Relaxed structures: Y3GeTe2

Films of Y3GeTe2 were cut with (10-10) or (11-20) faces. Each has the bulk's composition, and bare surfaces. Indices refer to the conventional cell of the ordered crystal (P-3m1). The in-plane lattice was held at the bulk's, and all atoms relaxed.

The (10-10) surface of Y3GeTe2 (P-3m1), 11.0 Å film, relaxed in r2SCAN:
18
Lattice="4.2815 0 0 0 10.7011 0 0 0 22.7588" pbc="T T F"
Te 0 1.787 6.354
Y 0 6.886 6.763
Y 2.141 0.231 7.645
Ge 2.141 5.392 7.625
Y 0 3.795 8.844
Te 0 8.952 8.893
Te 2.141 1.858 10.162
Y 2.141 6.87 10.173
Y 0 0 11.379
Ge 0 5.351 11.379
Y 2.141 3.832 12.586
Te 2.141 8.844 12.597
Te 0 1.749 13.866
Y 0 6.907 13.915
Ge 2.141 5.309 15.134
Y 2.141 10.47 15.114
Y 0 3.815 15.996
Te 0 8.914 16.405

The (10-10) surface of Y3GeTe2 (P-3m1), 11.0 Å film, relaxed in PBEsol:
18
Lattice="4.2254 0 0 0 10.5064 0 0 0 22.7588" pbc="T T F"
Te 0 1.778 6.42
Y 0 6.728 6.806
Ge 2.113 5.231 7.641
Y 2.113 0.254 7.752
Y 0 3.69 8.913
Te 0 8.77 8.909
Te 2.113 1.852 10.22
Y 2.113 6.75 10.156
Y 0 0 11.379
Ge 0 5.253 11.379
Te 2.113 8.655 12.539
Y 2.113 3.757 12.603
Te 0 1.737 13.85
Y 0 6.816 13.845
Y 2.113 10.253 15.007
Ge 2.113 5.276 15.118
Y 0 3.778 15.953
Te 0 8.728 16.339

The (11-20) surface of Y3GeTe2 (P-3m1), 8.5 Å film, relaxed in r2SCAN:
24
Lattice="10.7011 0 0 0 7.4159 0 0 0 19.3386" pbc="T T F"
Te 8.927 1.262 6.258
Te 1.775 6.154 6.258
Ge 5.351 3.708 6.413
Y 3.807 1.31 6.79
Y 0 3.708 6.766
Y 6.894 6.106 6.79
Y 0 0 8.417
Y 6.909 2.465 8.447
Y 3.792 4.951 8.447
Ge 5.351 0 8.667
Te 1.826 2.474 8.725
Te 8.875 4.942 8.725
Te 8.875 1.234 10.614
Te 1.826 6.182 10.614
Ge 5.351 3.708 10.672
Y 3.792 1.243 10.892
Y 0 3.708 10.921
Y 6.909 6.173 10.892
Y 6.894 2.398 12.549
Y 3.807 5.018 12.549
Y 0 0 12.573
Ge 5.351 0 12.925
Te 1.775 2.446 13.08
Te 8.927 4.97 13.08

The (11-20) surface of Y3GeTe2 (P-3m1), 8.5 Å film, relaxed in PBEsol:
24
Lattice="10.5064 0 0 0 7.3186 0 0 0 19.3386" pbc="T T F"
Te 8.757 1.242 6.282
Te 1.749 6.076 6.282
Ge 5.253 3.659 6.423
Y 3.721 1.261 6.818
Y 0 3.659 6.818
Y 6.786 6.058 6.818
Y 0 0 8.435
Y 6.802 2.433 8.454
Y 3.705 4.886 8.454
Ge 5.253 0 8.71
Te 1.81 2.438 8.755
Te 8.696 4.881 8.755
Te 8.696 1.222 10.583
Ge 5.253 3.659 10.628
Te 1.81 6.097 10.583
Y 3.705 1.226 10.885
Y 0 3.659 10.903
Y 6.802 6.092 10.885
Y 0 0 12.521
Y 6.786 2.399 12.521
Y 3.721 4.92 12.521
Ge 5.253 0 12.915
Te 1.749 2.417 13.057
Te 8.757 4.902 13.057
